Relaxed structures from a DFT study of As on Si's site at the 30° Shockley partial in Si (Fd-3m)

They can include metastable forms and reference structures, such as a clean host or a free molecule. Learned potentials proposed many of the starting structures, and made any amorphous part.

The defect in the dipole's cell (AsSi575, charge +1), relaxed in r2SCAN:
576
Lattice="20.5541 -18.8822 0.9265 19.5229 18.8822 -0.7957 0 0 15.3992" pbc="T T T"
Si 11.994 9.028 -0.318
Si 27.567 9.826 -0.265
Si 16.499 5.888 -0.151
Si 25.381 6.673 -0.176
Si 25.363 9.022 -0.185
Si 14.234 9.808 -0.202
Si 14.262 12.175 -0.179
Si 16.55 3.532 -0.085
Si 23.222 3.533 -0.071
Si 23.171 5.885 -0.126
Si 18.725 6.667 -0.123
Si 18.707 9.024 -0.138
Si 20.931 9.806 -0.134
Si 20.94 12.163 -0.105
Si 23.159 12.949 -0.131
Si 16.503 12.951 -0.115
Si 23.194 15.305 -0.065
Si 21.015 2.741 -0.047
Si 16.562 15.31 -0.04
Si 18.803 16.106 -0.016
Si 12.379 -0.411 0.14
Si 18.911 -0.399 0.081
Si 14.551 0.39 0.068
Si 21.115 0.387 0.062
Si 12.422 -2.778 0.266
Si 25.75 -2.755 0.261
Si 28.088 -6.663 0.405
Si 10.289 -6.034 0.435
Si 10.284 -3.726 0.436
Si 30.323 -5.842 0.501
Si 30.342 -3.445 0.462
Si 8.048 -6.724 0.555
Si 5.877 -2.773 0.671
Si 32.612 -2.714 0.832
Si 5.951 -0.392 0.849
Si 3.787 0.409 0.942
Si 39.553 -0.408 1.068
Si 37.363 0.398 1.121
Si 4.064 2.764 1.163
Si 6.332 3.529 1.244
Si 32.829 -0.375 1.288
Si 6.377 5.894 1.319
Si 33.12 3.612 1.435
Si 33.136 5.95 1.48
Si 8.626 6.647 1.518
Si 28.701 6.72 1.609
Si 28.689 9.058 1.63
Si 10.875 9.84 1.578
Si 9.185 -0.624 1.717
Si 10.949 2.694 1.68
Si 30.913 2.877 1.657
Si 13.136 5.88 1.68
Si 26.507 5.897 1.734
Si 15.358 9.029 1.737
Si 24.254 9.799 1.75
Si 13.173 3.516 1.762
Si 26.545 3.542 1.791
Si 19.842 5.881 1.81
Si 15.367 6.668 1.758
Si 22.059 6.665 1.801
Si 22.038 9.017 1.787
Si 17.59 9.809 1.784
Si 24.255 12.148 1.775
Si 17.609 12.168 1.813
Si 19.838 12.952 1.829
Si 24.473 0.394 1.946
Si 17.678 2.744 1.862
Si 24.347 2.746 1.851
Si 19.895 3.527 1.868
Si 19.888 15.309 1.902
Si 22.113 16.106 1.884
Si 15.595 -0.4 2.042
Si 22.268 -0.403 1.976
Si 28.85 -0.387 1.953
Si 11.246 0.368 2.037
Si 17.801 0.392 2.004
Si 17.965 -16.115 2.097
Si 20.191 -15.319 2.079
Si 20.175 -3.537 2.113
Si 15.725 -2.753 2.128
Si 22.392 -2.755 2.12
Si 20.24 -12.962 2.151
Si 15.825 -12.155 2.205
Si 22.47 -12.18 2.168
Si 15.823 -9.807 2.23
Si 22.485 -9.82 2.197
Si 18.039 -9.025 2.192
Si 24.718 -9.043 2.244
Si 18.014 -6.673 2.179
Si 24.706 -6.681 2.223
Si 13.571 -5.905 2.243
Si 20.232 -5.891 2.17
Si 13.526 -3.552 2.192
Si 26.899 -3.533 2.224
Si 11.389 -9.063 2.348
Si 26.938 -5.895 2.302
Si 9.169 -2.884 2.328
Si 29.123 -2.714 2.308
Si 30.903 0.618 2.264
Si 29.201 -9.853 2.402
Si 11.375 -6.725 2.371
Si 31.453 -6.659 2.464
Si 6.943 -5.956 2.5
Si 6.961 -3.617 2.546
Si 33.703 -5.907 2.662
Si 33.75 -3.543 2.741
Si 7.255 0.365 2.698
Si 36.017 -2.774 2.818
Si 2.716 -0.407 2.86
Si 0.526 0.399 2.913
Si 36.295 -0.42 3.04
Si 34.132 0.385 3.135
Si 7.477 2.706 3.151
Si 34.203 2.766 3.309
Si 32.03 6.72 3.424
Si 9.747 3.433 3.536
Si 29.793 3.722 3.544
Si 9.753 5.824 3.477
Si 29.79 6.03 3.544
Si 11.993 9.031 3.532
Si 11.987 6.649 3.577
Si 14.232 9.813 3.65
Si 27.583 9.811 3.584
Si 14.317 2.737 3.728
Si 27.657 2.772 3.714
Si 16.494 5.884 3.7
Si 23.182 5.883 3.722
Si 18.72 6.665 3.727
Si 25.393 6.673 3.669
Si 18.707 9.023 3.711
Si 25.37 9.023 3.663
Si 20.931 9.807 3.715
Si 14.255 12.182 3.675
Si 20.946 12.164 3.743
Si 16.497 12.953 3.741
Si 23.168 12.95 3.716
Si 27.693 0.406 3.838
Si 21.025 2.742 3.801
Si 16.543 3.526 3.767
Si 23.233 3.529 3.776
Si 16.55 15.313 3.819
Si 23.215 15.308 3.78
Si 18.789 16.106 3.841
Si 18.955 -0.396 3.919
Si 25.524 -0.402 3.913
Si 14.439 0.387 3.949
Si 21.16 0.389 3.9
Si 21.276 -16.116 3.997
Si 16.886 -15.313 4.045
Si 23.518 -15.322 4.022
Si 19.055 -2.75 4.027
Si 12.226 -0.428 4.047
Si 16.919 -12.956 4.111
Si 23.575 -12.963 4.096
Si 19.139 -12.172 4.085
Si 19.145 -9.815 4.114
Si 21.369 -9.034 4.118
Si 21.348 -6.678 4.104
Si 16.903 -5.891 4.105
Si 23.574 -5.9 4.132
Si 16.847 -3.539 4.052
Si 23.522 -3.544 4.066
Si 12.415 -2.774 4.123
Si 25.741 -2.749 4.108
Si 25.818 -12.189 4.161
Si 12.51 -9.831 4.244
Si 25.843 -9.822 4.183
Si 14.715 -9.027 4.164
Si 14.693 -6.678 4.156
Si 28.083 -9.043 4.299
Si 28.092 -6.663 4.252
Si 10.245 -5.914 4.292
Si 30.33 -5.844 4.35
Si 10.225 -3.553 4.3
Si 30.349 -3.456 4.292
Si 8.046 -6.724 4.407
Si 5.918 -2.792 4.513
Si 6.131 -0.43 4.637
Si 32.632 -2.734 4.659
Si 3.923 0.391 4.746
Si 30.94 0.612 4.719
Si 32.989 -0.405 5.029
Si 39.494 -0.408 4.959
Si 37.302 0.397 5.024
Si 4.083 2.755 5.003
Si 6.346 3.519 5.077
Si 6.385 5.887 5.16
Si 33.136 3.616 5.253
Si 33.142 5.953 5.324
Si 30.936 2.866 5.371
Si 8.631 6.645 5.363
Si 10.874 9.841 5.429
Si 10.921 2.681 5.545
Si 13.126 5.87 5.533
Si 28.697 6.725 5.505
Si 28.689 9.062 5.505
Si 13.157 3.502 5.616
Si 26.54 3.549 5.636
Si 26.501 5.901 5.593
Si 15.361 6.66 5.609
Si 22.062 6.664 5.645
Si 15.356 9.024 5.585
Si 22.038 9.016 5.635
Si 17.59 9.804 5.633
Si 24.254 9.796 5.598
Si 24.251 12.145 5.629
Si 28.991 -0.361 5.687
Si 17.684 2.745 5.709
Si 24.344 2.746 5.709
Si 19.9 3.528 5.714
Si 19.845 5.882 5.657
Si 17.612 12.163 5.66
Si 19.842 12.951 5.676
Si 19.895 15.309 5.745
Si 22.123 16.107 5.724
Si 15.633 -0.4 5.847
Si 17.829 0.393 5.825
Si 24.442 0.392 5.832
Si 20.184 -15.318 5.936
Si 22.247 -0.403 5.855
Si 17.956 -16.116 5.956
Si 20.236 -12.961 6.004
Si 15.829 -12.153 6.05
Si 22.466 -12.174 6.021
Si 22.486 -9.815 6.047
Si 18.039 -9.025 6.044
Si 18.013 -6.672 6.033
Si 20.23 -5.892 6.022
Si 13.533 -3.555 6.041
Si 20.173 -3.538 5.965
Si 15.731 -2.753 5.97
Si 22.389 -2.755 5.971
Si 11.089 0.349 5.987
Si 15.824 -9.804 6.08
Si 24.72 -9.036 6.095
Si 24.713 -6.673 6.071
Si 13.576 -5.907 6.085
Si 26.948 -5.882 6.146
Si 26.917 -3.515 6.063
Si 29.152 -2.692 6.134
Si 11.389 -9.066 6.173
Si 11.38 -6.729 6.172
Si 29.202 -9.855 6.251
Si 31.447 -6.658 6.317
Si 9.143 -2.873 6.306
Si 6.936 -5.959 6.354
Si 6.943 -3.622 6.425
Si 33.693 -5.9 6.52
Si 33.735 -3.532 6.602
Si 35.996 -2.766 6.677
Si 2.777 -0.406 6.658
Si 0.584 0.398 6.724
Si 7.09 0.394 6.651
Si 36.156 -0.402 6.935
Si 9.141 -0.621 6.961
Si 33.951 0.423 7.039
Si 7.448 2.724 7.021
Si 34.162 2.784 7.163
Si 9.745 5.83 7.331
Si 32.033 6.72 7.27
Si 9.732 3.442 7.393
Si 29.85 3.551 7.372
Si 29.833 5.912 7.384
Si 11.983 6.65 7.429
Si 11.993 9.03 7.381
Si 27.567 9.827 7.434
Si 16.5 5.888 7.548
Si 25.382 6.671 7.521
Si 25.363 9.021 7.514
Si 14.233 9.809 7.497
Si 14.261 12.176 7.519
Si 27.844 0.423 7.622
Si 14.33 2.737 7.574
Si 27.662 2.769 7.552
Si 16.55 3.532 7.614
Si 23.225 3.531 7.625
Si 23.173 5.884 7.574
Si 18.725 6.667 7.576
Si 18.708 9.024 7.561
Si 20.931 9.806 7.565
Si 20.94 12.162 7.595
Si 23.16 12.948 7.568
Si 16.502 12.952 7.585
Si 23.194 15.304 7.634
Si 25.636 -0.399 7.729
Si 21.018 2.74 7.653
Si 16.561 15.311 7.658
Si 18.802 16.106 7.684
Si 21.29 -16.116 7.84
Si 12.379 -0.41 7.839
Si 18.916 -0.398 7.782
Si 14.551 0.39 7.767
Si 21.122 0.387 7.761
Si 16.865 -15.316 7.899
Si 23.53 -15.324 7.862
Si 23.581 -12.965 7.939
Si 19.133 -12.173 7.937
Si 16.84 -3.537 7.905
Si 23.529 -3.538 7.912
Si 19.048 -2.751 7.879
Si 25.755 -2.749 7.948
Si 16.91 -12.958 7.963
Si 25.824 -12.195 8.005
Si 19.145 -9.816 7.964
Si 25.844 -9.826 8.03
Si 14.709 -9.031 8.015
Si 21.37 -9.033 7.969
Si 14.683 -6.681 8.008
Si 21.353 -6.676 7.952
Si 16.893 -5.89 7.957
Si 23.58 -5.896 7.979
Si 12.422 -2.778 7.965
Si 12.495 -9.816 8.094
Si 28.083 -9.043 8.147
Si 28.088 -6.663 8.1
Si 10.289 -6.034 8.135
Si 10.284 -3.726 8.136
Si 30.332 -3.447 8.139
Si 30.323 -5.838 8.202
Si 8.049 -6.724 8.255
Si 5.878 -2.773 8.371
Si 32.601 -2.72 8.526
Si 5.952 -0.392 8.549
Si 3.787 0.409 8.642
Si 39.55 -0.408 8.77
Si 37.358 0.398 8.823
Si 4.064 2.764 8.863
Si 6.332 3.529 8.943
Si 32.829 -0.38 8.976
Si 6.377 5.894 9.019
Si 33.121 3.612 9.13
Si 33.136 5.951 9.178
Si 8.626 6.647 9.218
Si 30.909 2.887 9.343
Si 28.701 6.723 9.304
Si 28.689 9.06 9.33
Si 10.875 9.84 9.279
Si 9.185 -0.624 9.416
Si 10.949 2.694 9.38
Si 13.136 5.88 9.379
Si 26.506 5.902 9.435
Si 15.358 9.03 9.436
Si 24.254 9.799 9.449
Si 13.173 3.517 9.461
Si 26.544 3.548 9.478
Si 19.842 5.881 9.51
Si 15.367 6.668 9.458
Si 22.059 6.665 9.499
Si 22.038 9.017 9.487
Si 17.59 9.809 9.483
Si 24.255 12.148 9.475
Si 17.609 12.168 9.512
Si 19.838 12.952 9.529
Si 28.84 -0.388 9.627
Si 24.483 0.394 9.635
Si 17.678 2.744 9.562
Si 24.348 2.747 9.552
Si 19.895 3.527 9.566
Si 19.888 15.309 9.601
Si 22.113 16.106 9.583
Si 15.596 -0.399 9.741
Si 22.275 -0.402 9.679
Si 11.246 0.368 9.736
Si 17.801 0.392 9.703
Si 17.965 -16.116 9.796
Si 20.191 -15.32 9.779
Si 20.176 -3.536 9.812
Si 15.725 -2.753 9.827
Si 22.394 -2.754 9.816
Si 20.24 -12.962 9.85
Si 15.825 -12.155 9.904
Si 22.47 -12.179 9.867
Si 15.823 -9.806 9.929
Si 22.485 -9.82 9.896
Si 18.039 -9.025 9.892
Si 24.718 -9.043 9.943
Si 18.015 -6.672 9.879
Si 24.706 -6.681 9.921
Si 13.571 -5.904 9.942
Si 20.233 -5.89 9.869
Si 13.527 -3.551 9.892
Si 26.899 -3.533 9.912
Si 30.894 0.621 9.928
Si 11.389 -9.062 10.047
Si 26.938 -5.896 9.998
Si 9.169 -2.884 10.027
Si 29.122 -2.713 9.992
Si 29.201 -9.852 10.101
Si 11.376 -6.725 10.07
Si 31.452 -6.658 10.161
Si 6.943 -5.956 10.199
Si 6.961 -3.617 10.246
Si 33.701 -5.908 10.361
Si 33.748 -3.543 10.433
Si 7.256 0.365 10.397
Si 36.015 -2.774 10.518
Si 2.716 -0.407 10.56
Si 0.526 0.399 10.613
Si 36.286 -0.42 10.743
Si 34.119 0.384 10.832
Si 7.477 2.706 10.851
Si 34.202 2.766 11.005
Si 32.031 6.721 11.122
Si 9.747 3.433 11.236
Si 29.797 3.731 11.235
Si 9.753 5.824 11.177
Si 29.789 6.038 11.241
Si 11.994 9.03 11.231
Si 11.988 6.648 11.277
Si 14.232 9.812 11.349
Si 27.582 9.812 11.283
Si 14.317 2.737 11.427
Si 27.656 2.797 11.414
Si 16.494 5.884 11.399
Si 23.181 5.885 11.421
Si 18.72 6.665 11.426
Si 25.391 6.676 11.369
Si 18.707 9.023 11.41
Si 25.369 9.026 11.363
Si 20.931 9.807 11.414
Si 14.256 12.181 11.374
Si 20.946 12.164 11.442
Si 16.497 12.953 11.44
Si 23.168 12.95 11.416
Si 27.666 0.431 11.48
Si 21.024 2.742 11.5
Si 16.542 3.526 11.466
Si 23.23 3.531 11.472
Si 16.55 15.312 11.518
Si 23.216 15.308 11.479
Si 18.789 16.106 11.54
Si 18.954 -0.396 11.618
Si 25.513 -0.409 11.621
Si 14.438 0.387 11.648
Si 21.158 0.39 11.597
Si 21.276 -16.116 11.696
Si 16.887 -15.313 11.745
Si 23.518 -15.322 11.722
Si 19.055 -2.75 11.726
Si 12.225 -0.428 11.746
Si 16.918 -12.957 11.81
Si 23.575 -12.963 11.795
Si 19.138 -12.172 11.785
Si 19.145 -9.815 11.814
Si 21.369 -9.034 11.818
Si 21.348 -6.678 11.803
Si 16.903 -5.891 11.805
Si 23.575 -5.901 11.83
Si 16.847 -3.539 11.752
Si 23.517 -3.545 11.765
Si 12.415 -2.774 11.822
Si 25.74 -2.754 11.797
Si 25.818 -12.189 11.861
Si 12.51 -9.83 11.943
Si 25.843 -9.821 11.882
Si 14.715 -9.027 11.864
Si 14.693 -6.678 11.855
Si 28.091 -6.663 11.949
Si 28.083 -9.044 11.999
Si 10.245 -5.914 11.992
Si 10.225 -3.553 11.999
Si 30.353 -3.455 11.972
Si 8.046 -6.724 12.107
Si 30.329 -5.848 12.052
Si 5.918 -2.792 12.213
Si 6.132 -0.43 12.336
Si 32.635 -2.744 12.359
Si 3.924 0.391 12.445
Si 30.987 0.656 12.371
Si 32.994 -0.418 12.741
Si 39.493 -0.408 12.658
Si 37.3 0.397 12.724
Si 4.083 2.755 12.702
Si 6.346 3.519 12.777
Si 6.385 5.887 12.86
Si 33.14 3.614 12.953
Si 33.14 5.953 13.023
Si 30.928 2.889 13.076
Si 8.631 6.644 13.063
Si 10.875 9.839 13.129
Si 10.921 2.68 13.245
Si 13.127 5.869 13.233
Si 28.697 6.726 13.206
Si 28.688 9.062 13.205
Si 13.158 3.501 13.315
Si 26.532 3.554 13.337
Si 26.5 5.907 13.293
Si 15.361 6.66 13.308
Si 22.06 6.665 13.345
Si 15.356 9.023 13.284
Si 22.037 9.017 13.335
Si 17.59 9.804 13.332
Si 24.253 9.798 13.299
Si 24.25 12.146 13.329
As 28.988 -0.349 13.387
Si 17.683 2.745 13.408
Si 24.337 2.75 13.409
Si 19.898 3.528 13.414
Si 19.844 5.882 13.357
Si 17.613 12.163 13.359
Si 19.842 12.951 13.375
Si 19.896 15.308 13.444
Si 22.123 16.107 13.423
Si 15.631 -0.4 13.546
Si 17.827 0.393 13.523
Si 24.431 0.397 13.533
Si 20.184 -15.318 13.636
Si 22.238 -0.405 13.555
Si 17.956 -16.115 13.656
Si 20.236 -12.96 13.703
Si 15.828 -12.154 13.749
Si 22.467 -12.174 13.72
Si 22.487 -9.814 13.747
Si 18.039 -9.026 13.743
Si 18.012 -6.673 13.733
Si 20.229 -5.892 13.722
Si 13.533 -3.555 13.74
Si 20.171 -3.538 13.665
Si 15.73 -2.754 13.669
Si 22.387 -2.756 13.671
Si 11.089 0.349 13.687
Si 15.822 -9.806 13.779
Si 24.722 -9.035 13.795
Si 24.713 -6.67 13.771
Si 13.576 -5.907 13.785
Si 26.952 -5.886 13.847
Si 26.895 -3.514 13.763
Si 29.152 -2.755 13.835
Si 11.389 -9.066 13.873
Si 11.379 -6.729 13.872
Si 29.202 -9.855 13.95
Si 31.449 -6.66 14.017
Si 9.143 -2.873 14.005
Si 6.936 -5.959 14.054
Si 6.943 -3.622 14.125
Si 33.695 -5.902 14.22
Si 33.736 -3.535 14.306
Si 35.998 -2.766 14.377
Si 2.778 -0.406 14.356
Si 0.586 0.398 14.422
Si 7.09 0.394 14.351
Si 36.157 -0.402 14.635
Si 9.141 -0.621 14.661
Si 7.448 2.724 14.721
Si 33.95 0.423 14.751
Si 34.161 2.785 14.867
Si 9.745 5.83 15.031
Si 32.033 6.719 14.972
Si 9.732 3.441 15.092
Si 29.856 3.551 15.089
Si 29.833 5.913 15.085
Si 11.984 6.649 15.128
Si 27.663 2.781 15.249
Si 14.33 2.737 15.274
Si 25.609 -0.41 15.428
Si 27.807 0.437 15.389
Si 21.29 -16.116 15.539
Si 16.864 -15.316 15.599
Si 23.53 -15.324 15.562
Si 23.581 -12.965 15.639
Si 19.133 -12.174 15.636
Si 16.838 -3.537 15.604
Si 23.523 -3.541 15.614
Si 19.046 -2.751 15.579
Si 16.91 -12.958 15.663
Si 25.824 -12.195 15.705
Si 19.145 -9.817 15.664
Si 25.845 -9.825 15.73
Si 14.708 -9.032 15.715
Si 21.369 -9.034 15.669
Si 14.682 -6.682 15.708
Si 21.352 -6.677 15.652
Si 16.893 -5.891 15.657
Si 23.579 -5.898 15.681
Si 12.494 -9.817 15.794
Si 28.084 -9.044 15.848
